Relaxed surfaces of Sn2Se3 (R-3m)

Miller indices refer to the conventional cell with roughly a = 4.0 Å, c = 28.6 Å. A slab's termination, or an adsorbate's site, needn't be the most stable one. Unless it was free, the lattice is the bulk crystal's, which may come from another functional.

A (0001) slab (3 Se and 2 Sn atoms), relaxed in r2SCAN+rVV10:
5
Lattice="3.9979 0 0 -1.999 3.4623 0 0 0 20.8353" pbc="T T F"
Se 0 0 7.153
Sn 1.999 1.154 8.624
Se 0 2.308 10.418
Sn 0 0 12.211
Se 1.999 1.154 13.683

A (0001) slab with O added as an adsorbate (1 O, 9 Se and 6 Sn atoms), relaxed in r2SCAN+rVV10 with the first 9 atoms held:
16
Lattice="0 6.9246 0 -5.9969 3.4623 0 0 0 20.8353" pbc="T T F"
Se 0 0 5.903
Se -1.999 3.462 5.903
Se -3.998 6.925 5.903
Sn -1.999 1.154 7.374
Sn -3.998 4.616 7.374
Sn 0 4.616 7.374
Se -3.998 2.308 9.168
Se 0 2.308 9.168
Se -1.999 5.77 9.168
Sn -1.938 3.441 10.927
Sn -3.986 6.988 10.927
Sn -0.09 6.873 11.015
Se -0.006 4.515 12.428
Se -2.09 8.124 12.428
O -4.996 4.04 12.66
Se -3.481 4.915 12.675

A (0001) slab (9 Se and 6 Sn atoms), relaxed in r2SCAN+rVV10 with the first 9 atoms held:
15
Lattice="0 6.9246 0 -5.9969 3.4623 0 0 0 20.8353" pbc="T T F"
Se 0 0 5.903
Se -1.999 3.462 5.903
Se -3.998 6.925 5.903
Sn -1.999 1.154 7.374
Sn -3.998 4.616 7.374
Sn 0 4.616 7.374
Se -3.998 2.308 9.168
Se 0 2.308 9.168
Se -1.999 5.77 9.168
Sn -5.994 3.464 10.986
Sn -1.994 3.464 10.983
Sn -3.994 6.928 10.983
Se -1.995 1.154 12.464
Se -4 4.615 12.46
Se -5.995 8.082 12.464
